Relaxed structures: I41/a BaWO4(001) on F-43m InP(100)

1 cell of BaWO4(001) on 2 of InP(100), with [010] along [001]; the film is strained by +4.9% and +4.9% in the plane and −5.8% along its normal. The learned potential PET-MAD placed the film on the substrate, for up to three pairs of terminations. DFT then relaxed up to 6 Å on each side of the interface, with the rest of the substrate held and the rest of the film rigid, and the same atoms of each slab alone.

The strained slab of I41/a BaWO4(001) alone (6 Ba, 24 O and 6 W atoms), relaxed in r2SCAN+rVV10:
36
Lattice="4.162 4.162 0 -4.162 4.162 0 0 0 30.24" pbc="T T F"
O 0.647 2.315 6.795
O -0.652 5.998 6.793
Ba 2.079 6.236 7.723
W -2.083 6.236 7.796
O 2.389 3.613 8.714
O -2.393 4.693 8.709
O -0.351 2.692 9.701
O 0.35 5.614 9.698
W 0 4.154 10.68
Ba 0 8.317 10.681
O 1.459 3.82 11.667
O -1.459 4.491 11.664
O -0.623 1.736 12.656
O 0.621 6.574 12.654
Ba -2.081 6.235 13.639
W 2.079 6.233 13.641
O -1.748 3.531 14.627
O 1.743 4.771 14.625
O 0.337 1.451 15.612
O -0.335 6.853 15.614
Ba -0.002 4.153 16.599
W 0 8.315 16.597
O -2.703 3.82 17.586
O 2.703 4.491 17.583
O 0.622 2.412 18.573
O -0.623 5.898 18.575
W -2.083 6.232 19.557
Ba 2.082 6.236 19.569
O 2.433 3.531 20.533
O -2.44 4.768 20.529
O 0.307 5.695 21.548
O -0.314 2.604 21.554
W -0.006 4.152 22.46
Ba -0.004 8.316 22.521
O -1.454 4.394 23.443
O 1.437 3.922 23.451

The interface (6 Ba, 16 In, 24 O, 16 P and 6 W atoms), relaxed in r2SCAN+rVV10:
68
Lattice="4.162 4.162 0 -4.162 4.162 0 0 0 56" pbc="T T F"
P 0.004 6.188 7.188
In -1.606 6.25 9.011
In 1.603 6.253 9.021
P -2.086 4.17 10.422
P 2.081 4.167 10.419
In -0.003 0.025 11.918
In -0.002 4.137 11.913
P 0 2.081 13.382
P 0 6.243 13.382
In -2.081 2.081 14.853
In 2.081 2.081 14.853
P -2.081 4.162 16.325
P 2.081 4.162 16.325
In 0 0 17.796
In 0 4.162 17.796
P 0 2.081 19.268
P 0 6.243 19.268
In -2.081 2.081 20.739
In 2.081 2.081 20.739
P -2.081 4.162 22.211
P 2.081 4.162 22.211
In 0 0 23.683
In 0 4.162 23.683
P 0 2.081 25.154
P 0 6.243 25.154
In -2.087 2.128 26.611
In -2.071 6.182 26.641
P 2.136 4.18 28.022
P -2.198 4.137 28.195
In 0.037 3.763 29.317
In -0.184 0.315 29.754
P 0.325 2.247 31.153
O -0.438 7.628 31.699
O 1.103 4.806 32.301
W 2.552 4.062 32.972
Ba -1.549 4.196 33.014
O -0.893 1.163 34.001
O 2.175 2.616 33.969
O -3.161 3.317 34.988
O 0.186 4.648 35.084
Ba 0.583 1.967 36.03
W 0.594 6.099 36.042
O 2.059 5.796 37.026
O -0.859 6.467 37.023
O -0.023 3.712 38.015
O -2.94 4.388 38.013
W -1.483 4.047 39
Ba 2.682 4.049 38.998
O -1.819 2.585 39.984
O -1.148 5.507 39.986
O 0.265 0.505 40.973
O 0.937 3.427 40.971
W 0.6 1.967 41.956
Ba 0.598 6.13 41.958
O -0.859 2.305 42.942
O -2.103 5.796 42.945
O 1.222 4.388 43.932
O -0.023 7.874 43.934
Ba -1.48 4.05 44.928
W 2.679 4.046 44.916
O -1.129 1.345 45.892
O 2.322 2.583 45.888
O -3.255 3.509 46.907
O 0.286 4.58 46.913
W 0.594 6.128 47.819
Ba 0.596 1.968 47.88
O 2.037 5.898 48.81
O -0.854 6.37 48.802
